Relaxed surfaces of BaTiO3 (P63/mmc)

Miller indices refer to the conventional cell with roughly a = 5.7 Å, c = 14.0 Å. A slab's termination, or an adsorbate's site, needn't be the most stable one. Unless it was free, the lattice is the bulk crystal's, which may come from another functional.

A (11-24) slab (30 Ba, 90 O and 30 Ti atoms), relaxed in r2SCAN with the first 54 atoms held:
150
Lattice="9.9191 0 0 0 18.0528 0 0 0 26.6289" pbc="T T F"
O 4.14 9 11.504
O 9.1 9.016 11.485
O 0.819 18.043 11.485
O 5.779 18.027 11.504
O 1.639 2.629 11.815
O 8.28 11.655 11.815
Ba 6.613 2.806 11.96
Ti 8.266 7.312 11.954
Ba 3.306 11.833 11.96
Ti 1.653 16.338 11.954
O 7.528 5.462 12.089
O 2.391 14.489 12.089
O 2.569 5.267 12.327
O 7.351 14.293 12.327
Ti 3.306 3.417 12.462
Ba 1.653 7.923 12.455
Ti 6.613 12.444 12.462
Ba 8.266 16.949 12.455
O 6.598 8.1 12.601
O 3.321 17.127 12.601
O 4.14 1.713 12.931
O 9.1 1.729 12.912
O 5.779 10.739 12.931
O 0.819 10.755 12.912
Ba 0 4.456 13.314
O 4.782 4.456 13.314
Ti 4.96 8.969 13.314
Ba 0 13.483 13.314
O 5.137 13.483 13.314
Ti 4.96 17.996 13.314
O 4.14 7.2 13.698
O 9.1 7.184 13.717
O 0.819 16.21 13.717
O 5.779 16.226 13.698
O 6.598 0.812 14.028
O 3.321 9.839 14.028
Ba 1.653 0.99 14.174
Ti 3.306 5.495 14.167
Ba 8.266 10.016 14.174
Ti 6.613 14.522 14.167
O 2.569 3.645 14.302
O 7.351 12.672 14.302
O 7.528 3.45 14.54
O 2.391 12.477 14.54
Ti 8.266 1.6 14.675
Ba 6.613 6.106 14.669
Ti 1.653 10.627 14.675
Ba 3.306 15.132 14.669
O 1.639 6.283 14.814
O 8.28 15.31 14.814
O 0.819 8.923 15.144
O 5.779 8.938 15.125
O 9.1 17.949 15.144
O 4.14 17.965 15.125
O 2.047 7.194 7.166
O 7.872 16.22 7.166
O 3.579 2.657 8.233
Ti 3.432 6.965 8.171
O 6.34 11.683 8.233
Ti 6.488 15.992 8.171
Ba 8.38 2.737 8.256
Ba 1.539 11.763 8.256
O 4.175 5.296 8.533
O 4.506 8.434 8.522
O 5.744 14.322 8.533
O 5.413 17.461 8.522
O 9.226 5.193 8.602
O 0.693 14.219 8.602
Ba 0.077 7.854 8.851
Ba 9.842 16.881 8.851
Ti 4.824 3.544 9.011
Ti 5.096 12.57 9.011
O 0.694 1.698 9.311
O 5.978 1.895 9.323
O 9.225 10.724 9.311
O 3.941 10.921 9.323
O 6.67 4.415 9.496
O 3.249 13.441 9.496
Ba 1.598 4.479 9.699
Ba 8.321 13.506 9.699
O 2.603 7.298 9.797
O 7.316 16.325 9.797
Ti 6.525 0.211 9.855
Ti 3.394 9.238 9.855
Ba 3.157 0.734 9.973
Ba 6.762 9.76 9.973
Ti 8.195 5.319 10.099
O 7.52 7.133 10.053
Ti 1.724 14.346 10.099
O 2.399 16.16 10.053
O 8.267 0.755 10.209
O 1.652 9.782 10.209
O 4.151 3.538 10.74
O 9.064 3.452 10.717
O 0.855 12.479 10.717
O 5.768 12.565 10.74
Ti 0.037 1.752 11.033
Ti 9.882 10.779 11.033
Ba 5.057 6.236 11.115
O 9.756 6.33 11.075
Ba 4.862 15.263 11.115
O 0.163 15.356 11.075
Ba 5.057 2.676 15.514
Ba 4.862 11.703 15.514
O 9.756 2.583 15.554
Ti 0.037 7.16 15.595
O 0.163 11.609 15.554
Ti 9.882 16.187 15.595
O 4.151 5.374 15.889
O 9.064 5.46 15.912
O 5.768 14.4 15.889
O 0.855 14.487 15.912
O 8.267 8.157 16.42
O 1.652 17.184 16.42
Ti 8.195 3.593 16.53
Ti 1.724 12.62 16.53
O 7.52 1.779 16.576
O 2.399 10.805 16.576
Ba 3.157 8.179 16.656
Ba 6.762 17.205 16.656
O 2.603 1.614 16.832
Ti 6.525 8.701 16.774
O 7.316 10.64 16.832
Ti 3.394 17.728 16.774
Ba 1.598 4.433 16.93
Ba 8.321 13.46 16.93
O 6.67 4.497 17.133
O 3.249 13.524 17.133
O 5.978 7.018 17.306
O 0.694 7.214 17.318
O 3.941 16.044 17.306
O 9.225 16.241 17.318
Ti 4.824 5.369 17.618
Ti 5.096 14.395 17.618
Ba 0.077 1.058 17.778
Ba 9.842 10.084 17.778
O 9.226 3.72 18.027
O 0.693 12.746 18.027
O 4.506 0.478 18.107
O 4.175 3.617 18.096
O 5.413 9.505 18.107
O 5.744 12.643 18.096
Ba 8.38 6.176 18.373
O 3.579 6.256 18.396
Ba 1.539 15.202 18.373
O 6.34 15.282 18.396
Ti 3.432 1.947 18.458
Ti 6.488 10.973 18.458
O 2.047 1.719 19.463
O 7.872 10.745 19.463

A (10-15) slab (30 Ba, 90 O and 30 Ti atoms), relaxed in r2SCAN with the first 61 atoms held:
150
Lattice="5.7268 0 0 2.8634 28.4543 0 0 0 29.2578" pbc="T T F"
Ti 5.727 3.422 12.197
O 5.727 5.401 12.373
Ti 5.727 7.355 12.444
Ti 2.863 12.995 12.355
Ba 2.863 5.526 12.566
Ba 2.863 9.455 12.805
O 4.308 14.222 12.834
O 7.146 14.222 12.834
O 2.863 18.933 12.764
O 4.449 23.604 12.848
O 7.005 23.604 12.848
O 5.727 9.3 12.892
Ba 5.727 19.033 12.971
O 4.308 27.716 13.247
O 7.146 27.716 13.247
Ti 5.727 15.488 13.413
O 1.419 3.259 13.579
O 4.308 3.259 13.579
Ba 5.727 11.942 13.854
O 5.727 21.675 13.934
O 1.278 7.371 13.977
O 4.449 7.371 13.977
O 4.308 16.753 13.991
O 7.146 16.753 13.991
Ba 2.863 21.521 14.021
O 2.863 12.042 14.061
Ba 2.863 25.449 14.259
Ti 5.727 23.621 14.382
Ti 2.863 17.98 14.471
O 5.727 25.574 14.452
Ti 5.727 27.554 14.629
O 2.863 1.079 14.805
Ti 5.727 8.673 14.787
Ti 2.863 3.032 14.876
Ba 5.727 1.204 14.998
Ba 5.727 5.132 15.237
O 5.727 14.611 15.197
O 2.863 4.978 15.324
O 1.444 9.9 15.267
O 4.283 9.9 15.267
O 4.141 19.282 15.28
O 7.312 19.282 15.28
Ba 2.863 14.711 15.404
O 4.283 23.394 15.679
O 7.171 23.394 15.679
Ti 2.863 11.165 15.845
O 4.308 27.391 16.011
O 7.146 27.391 16.011
Ba 2.863 7.62 16.286
O 1.585 3.049 16.41
O 4.141 3.049 16.41
O 1.444 12.431 16.423
O 4.283 12.431 16.423
O 2.863 17.353 16.366
O 5.727 7.72 16.493
Ba 5.727 17.198 16.453
Ba 5.727 21.127 16.692
Ti 2.863 19.299 16.814
Ti 5.727 13.658 16.903
O 2.863 21.252 16.885
Ti 2.863 23.232 17.061
O 2.839 27.738 7.941
O 1.22 3.852 8.21
Ba 5.735 27.996 8.167
O 1.411 11.96 8.809
O 4.298 11.972 8.806
O 5.724 16.44 8.817
Ti 5.732 24.342 8.808
O 3.091 2.001 8.895
O 4.318 25.383 8.933
O 7.163 25.357 8.939
O 2.931 8.898 9.022
Ba 5.704 1.74 9.201
O 3.028 5.704 9.227
Ti 2.586 3.728 9.315
Ba 5.681 5.623 9.483
Ti 2.866 26.848 9.482
Ti 2.855 12.154 9.789
Ba 5.72 13.877 9.828
Ti 2.875 7.471 9.922
Ba 5.708 10.223 9.884
Ti 5.726 17.57 10.067
O 5.723 23.272 10.219
O 4.192 27.928 10.307
O 7.254 27.884 10.33
O 2.856 13.924 10.417
O 4.2 18.634 10.365
O 7.252 18.633 10.366
O 4.512 3.618 10.708
O 1.566 3.583 10.843
Ba 2.865 23.461 10.767
O 1.371 7.487 11.015
O 4.298 7.536 11.101
Ti 2.863 19.69 11.112
O 1.623 11.753 11.522
O 4.105 11.758 11.519
Ba 2.862 16.191 11.501
O 4.238 21.131 11.528
O 7.216 21.132 11.527
O 2.889 26.029 11.479
O 5.726 16.492 11.587
Ba 5.729 25.912 11.72
Ba 2.891 1.406 11.923
O 5.75 1.388 11.928
Ti 2.87 27.906 12.046
Ti 5.726 22.194 12.097
O 2.846 25.074 17.224
Ti 2.863 4.33 17.37
Ba 5.702 25.368 17.472
Ti 2.852 27.289 17.46
O 2.864 10.235 17.609
O 5.707 0.642 17.687
O 1.35 5.627 17.732
O 4.376 5.627 17.734
O 4.496 14.974 17.69
O 6.956 14.974 17.686
Ba 5.727 10.385 17.841
Ba 2.855 0.871 17.872
Ti 5.727 6.875 18.138
O 4.297 19.085 18.084
O 7.207 19.133 18.169
O 7.03 22.941 18.351
O 4.126 22.908 18.514
O 2.863 3.452 18.847
O 5.729 12.822 18.784
O 7.286 27.037 18.826
O 4.163 27.074 18.81
Ba 5.72 3.071 18.948
O 1.332 8.136 18.864
O 4.395 8.136 18.865
Ti 2.863 9.109 19.17
Ti 5.712 19.109 19.289
Ti 5.726 14.583 19.446
Ba 2.872 16.482 19.393
Ba 2.861 12.743 19.457
Ba 2.893 21.057 19.804
Ti 5.977 22.925 19.881
O 5.667 17.572 20.041
O 5.562 20.793 20.038
Ti 2.858 28.395 19.972
Ba 2.874 25.007 20.15
O 1.386 1.048 20.167
O 4.32 1.036 20.166
O 5.539 24.616 20.235
O 2.862 10.316 20.382
O 4.278 14.698 20.427
O 7.174 14.714 20.424
O 7.321 22.739 21.017
Ba 5.717 27.586 21.179
O 2.868 27.257 21.388
